Relaxed structures from a DFT study of HI adsorbed on bare NiSi(010), in the setting Pnma, whose b is the shortest axis

They can include metastable forms and reference structures, such as a clean host or a free molecule. Learned potentials proposed many of the starting structures, and made any amorphous part.

A slab (1 H, 1 I, 40 Ni and 40 Si atoms), relaxed in rev-vdW-DF2 with the first 32 atoms held:
82
Lattice="10.2708 0 0 0 11.1947 0 0 0 24.216" pbc="T T F"
Si 4.219 0.472 5.045
Si 9.354 0.472 5.045
Si 1.651 2.326 5.045
Si 6.787 2.326 5.045
Ni 5.093 3.853 5.045
Ni 10.229 3.853 5.045
Ni 2.526 4.543 5.045
Ni 7.661 4.543 5.045
Si 4.219 6.07 5.045
Si 9.354 6.07 5.045
Si 1.651 7.924 5.045
Si 6.787 7.924 5.045
Ni 5.093 9.451 5.045
Ni 10.229 9.451 5.045
Ni 2.526 10.139 5.045
Ni 7.661 10.139 5.045
Ni 2.609 1.055 6.734
Ni 7.745 1.055 6.734
Ni 0.041 1.744 6.734
Ni 5.177 1.744 6.734
Si 3.484 3.271 6.734
Si 8.62 3.271 6.734
Si 0.916 5.125 6.734
Si 6.052 5.125 6.734
Ni 2.609 6.652 6.734
Ni 7.745 6.652 6.734
Ni 0.041 7.341 6.734
Ni 5.177 7.341 6.734
Si 3.484 8.869 6.734
Si 8.62 8.869 6.734
Si 0.916 10.723 6.734
Si 6.052 10.723 6.734
Si 4.204 5.907 8.271
Si 9.343 5.907 8.27
Si 1.637 8.081 8.278
Si 6.772 8.084 8.276
Ni 5.073 3.76 8.435
Ni 10.212 3.761 8.429
Ni 2.492 4.437 8.43
Ni 7.629 4.44 8.426
Ni 5.057 9.562 8.447
Ni 10.193 9.56 8.448
Ni 2.5 10.231 8.449
Si 4.179 0.57 8.477
Si 9.315 0.567 8.475
Si 1.64 2.22 8.502
Si 6.771 2.224 8.498
Ni 7.631 10.233 8.461
Ni 2.601 6.667 9.736
Ni 7.738 6.667 9.727
Ni 0.039 7.306 9.723
Ni 5.171 7.308 9.717
Si 0.891 5.188 9.997
Si 6.03 5.193 9.992
Si 3.47 8.791 9.991
Si 8.607 8.783 9.99
Ni 0.008 1.711 10.241
Ni 5.144 1.715 10.248
Si 8.669 3.348 10.248
Si 3.537 3.35 10.249
Ni 7.709 1.11 10.346
Si 0.939 10.686 10.275
Si 6.034 10.695 10.288
Ni 2.586 1.112 10.362
Ni 2.49 4.951 11.617
Ni 7.629 4.961 11.612
Ni 5.056 9.026 11.595
Ni 10.199 9.038 11.586
Si 1.601 2.745 11.726
Si 6.733 2.764 11.717
Ni 5.031 4.219 11.709
Ni 10.166 4.209 11.713
Si 9.449 6.449 11.706
Si 4.309 6.453 11.701
Si 1.751 7.574 11.698
Si 6.886 7.569 11.691
Ni 2.473 9.805 11.676
Ni 7.593 9.808 11.66
Si 9.308 0.095 11.792
Si 4.181 0.118 11.855
H 4.578 0.691 13.191
I 9.864 0.989 14.101

A slab (1 H, 1 I, 40 Ni and 40 Si atoms), relaxed in vdW-DF2 with the first 32 atoms held:
82
Lattice="10.5823 0 0 0 11.5342 0 0 0 24.9504" pbc="T T F"
Si 4.347 0.486 5.198
Si 9.638 0.486 5.198
Si 1.701 2.396 5.198
Si 6.992 2.396 5.198
Ni 5.248 3.97 5.198
Ni 10.54 3.97 5.198
Ni 2.602 4.68 5.198
Ni 7.894 4.68 5.198
Si 4.347 6.254 5.198
Si 9.638 6.254 5.198
Si 1.701 8.164 5.198
Si 6.992 8.164 5.198
Ni 5.248 9.738 5.198
Ni 10.54 9.738 5.198
Ni 2.602 10.447 5.198
Ni 7.894 10.447 5.198
Ni 2.688 1.087 6.938
Ni 7.98 1.087 6.938
Ni 0.043 1.796 6.938
Ni 5.334 1.796 6.938
Si 3.59 3.37 6.938
Si 8.881 3.37 6.938
Si 0.944 5.28 6.938
Si 6.236 5.28 6.938
Ni 2.688 6.854 6.938
Ni 7.98 6.854 6.938
Ni 0.043 7.564 6.938
Ni 5.334 7.564 6.938
Si 3.59 9.138 6.938
Si 8.881 9.138 6.938
Si 0.944 11.048 6.938
Si 6.236 11.048 6.938
Si 4.307 0.488 8.644
Si 4.314 6.198 8.612
Si 9.607 6.2 8.616
Si 1.66 8.204 8.624
Si 6.956 8.208 8.624
Si 9.6 0.493 8.659
Si 1.68 2.388 8.682
Si 6.976 2.395 8.674
Ni 5.254 3.974 8.655
Ni 10.547 3.973 8.655
Ni 2.602 4.63 8.663
Ni 7.898 4.633 8.664
Ni 5.248 9.795 8.697
Ni 10.538 9.793 8.691
Ni 2.607 10.439 8.659
Ni 7.899 10.44 8.668
Ni 2.651 6.879 10.303
Ni 7.944 6.883 10.306
Ni 0.01 7.5 10.309
Ni 5.297 7.503 10.301
Si 3.574 9.047 10.334
Si 8.874 9.048 10.341
Ni 0.02 1.75 10.425
Ni 5.305 1.762 10.382
Si 8.926 3.345 10.419
Si 3.633 3.35 10.413
Si 0.947 5.326 10.361
Si 6.24 5.331 10.354
Si 0.982 11.125 10.416
Si 6.239 11.146 10.437
Ni 2.688 1.154 10.495
Ni 7.968 1.155 10.482
Ni 5.206 9.698 11.805
Ni 10.515 9.699 11.804
Ni 5.222 4.068 11.928
Ni 10.522 4.059 11.936
Ni 2.583 4.721 11.905
Ni 7.875 4.723 11.895
Ni 2.564 10.34 11.885
Ni 7.84 10.345 11.87
Si 1.69 2.594 12.043
Si 6.952 2.605 12.03
Si 1.671 8.201 12.048
Si 6.946 8.209 12.036
Si 4.303 0.316 12.127
Si 9.588 0.292 12.098
Si 4.339 6.208 12.056
Si 9.633 6.201 12.061
H 4.589 0.967 13.442
I 9.858 1.14 14.55

A slab (1 H, 1 I, 40 Ni and 40 Si atoms), relaxed in RPBE with the first 32 atoms held:
82
Lattice="10.3644 0 0 0 11.2968 0 0 0 24.4368" pbc="T T F"
Si 4.257 0.476 5.091
Si 9.44 0.476 5.091
Si 1.666 2.347 5.091
Si 6.848 2.347 5.091
Ni 5.14 3.889 5.091
Ni 10.322 3.889 5.091
Ni 2.549 4.584 5.091
Ni 7.731 4.584 5.091
Si 4.257 6.125 5.091
Si 9.44 6.125 5.091
Si 1.666 7.996 5.091
Si 6.848 7.996 5.091
Ni 5.14 9.537 5.091
Ni 10.322 9.537 5.091
Ni 2.549 10.232 5.091
Ni 7.731 10.232 5.091
Ni 2.633 1.065 6.795
Ni 7.816 1.065 6.795
Ni 0.042 1.759 6.795
Ni 5.224 1.759 6.795
Si 3.516 3.301 6.795
Si 8.699 3.301 6.795
Si 0.924 5.171 6.795
Si 6.107 5.171 6.795
Ni 2.633 6.713 6.795
Ni 7.816 6.713 6.795
Ni 0.042 7.408 6.795
Ni 5.224 7.408 6.795
Si 3.516 8.95 6.795
Si 8.699 8.95 6.795
Si 0.924 10.82 6.795
Si 6.107 10.82 6.795
Si 4.25 5.923 8.317
Si 9.435 5.922 8.316
Si 1.658 8.198 8.322
Si 6.841 8.199 8.321
Ni 5.121 3.773 8.525
Ni 10.305 3.771 8.52
Ni 2.51 4.458 8.512
Ni 7.694 4.459 8.513
Ni 5.096 9.669 8.528
Ni 10.279 9.671 8.532
Ni 2.52 10.348 8.536
Ni 7.702 10.35 8.546
Si 4.23 0.59 8.562
Si 9.415 0.593 8.568
Si 1.662 2.22 8.593
Si 6.844 2.225 8.585
Ni 2.622 6.731 9.745
Ni 7.805 6.731 9.74
Ni 0.035 7.377 9.735
Ni 5.214 7.381 9.732
Si 0.887 5.255 10.073
Si 6.069 5.262 10.071
Si 3.49 8.862 10.068
Si 8.675 8.855 10.07
Ni 0.003 1.715 10.394
Ni 5.187 1.724 10.371
Si 3.573 3.388 10.364
Si 8.761 3.388 10.366
Si 0.94 10.772 10.401
Si 6.085 10.782 10.403
Ni 2.605 1.122 10.482
Ni 7.779 1.119 10.468
Ni 2.514 5.063 11.705
Ni 7.697 5.069 11.701
Si 6.948 7.58 11.749
Ni 5.097 9.049 11.695
Ni 10.289 9.056 11.688
Si 1.615 2.837 11.789
Si 6.785 2.852 11.765
Ni 5.069 4.317 11.828
Ni 10.258 4.307 11.833
Si 4.351 6.578 11.765
Si 9.54 6.569 11.766
Si 1.772 7.584 11.754
Ni 2.493 9.848 11.793
Ni 7.654 9.849 11.773
Si 9.385 0.049 11.925
Si 4.22 0.073 11.96
H 4.618 0.615 13.311
I 9.781 0.719 14.345

A slab (40 Ni and 40 Si atoms), relaxed in vdW-DF2 with the first 32 atoms held:
80
Lattice="10.5823 0 0 0 11.5342 0 0 0 24.9504" pbc="T T F"
Si 4.347 0.486 5.198
Si 9.638 0.486 5.198
Si 1.701 2.396 5.198
Si 6.992 2.396 5.198
Ni 5.248 3.97 5.198
Ni 10.54 3.97 5.198
Ni 2.602 4.68 5.198
Ni 7.894 4.68 5.198
Si 4.347 6.254 5.198
Si 9.638 6.254 5.198
Si 1.701 8.164 5.198
Si 6.992 8.164 5.198
Ni 5.248 9.738 5.198
Ni 10.54 9.738 5.198
Ni 2.602 10.447 5.198
Ni 7.894 10.447 5.198
Ni 2.688 1.087 6.938
Ni 7.98 1.087 6.938
Ni 0.043 1.796 6.938
Ni 5.334 1.796 6.938
Si 3.59 3.37 6.938
Si 8.881 3.37 6.938
Si 0.944 5.28 6.938
Si 6.236 5.28 6.938
Ni 2.688 6.854 6.938
Ni 7.98 6.854 6.938
Ni 0.043 7.564 6.938
Ni 5.334 7.564 6.938
Si 3.59 9.138 6.938
Si 8.881 9.138 6.938
Si 0.944 11.048 6.938
Si 6.236 11.048 6.938
Si 4.288 6.138 8.565
Si 9.58 6.139 8.565
Si 1.643 8.28 8.564
Si 6.935 8.28 8.565
Si 4.309 0.534 8.696
Si 9.599 0.534 8.696
Si 1.662 2.35 8.696
Si 6.954 2.351 8.696
Ni 5.232 3.944 8.67
Ni 10.523 3.944 8.671
Ni 2.592 4.569 8.697
Ni 7.884 4.57 8.697
Ni 5.238 9.848 8.697
Ni 10.53 9.849 8.697
Ni 2.587 10.475 8.671
Ni 7.878 10.475 8.671
Ni 2.66 6.904 10.103
Ni 7.951 6.903 10.104
Ni 0.015 7.515 10.104
Ni 5.306 7.515 10.103
Si 0.912 5.374 10.222
Si 6.203 5.373 10.222
Si 3.558 9.045 10.222
Si 8.849 9.044 10.222
Ni 2.759 1.201 10.458
Ni 8.05 1.203 10.459
Ni 0.113 1.682 10.46
Ni 5.405 1.683 10.459
Si 3.841 3.441 10.755
Si 9.134 3.442 10.756
Si 1.195 10.976 10.754
Si 6.487 10.977 10.754
Ni 2.476 4.935 11.883
Ni 7.766 4.934 11.884
Ni 5.122 9.484 11.883
Ni 10.412 9.484 11.884
Si 0.907 3.224 12.009
Si 6.196 3.225 12.009
Si 3.552 11.194 12.009
Si 8.844 11.195 12.008
Ni 5.104 5.303 12.273
Ni 10.395 5.302 12.272
Ni 2.458 9.116 12.272
Ni 7.75 9.117 12.272
Si 3.635 7.111 12.366
Si 8.925 7.11 12.368
Si 0.99 7.307 12.365
Si 6.281 7.308 12.364
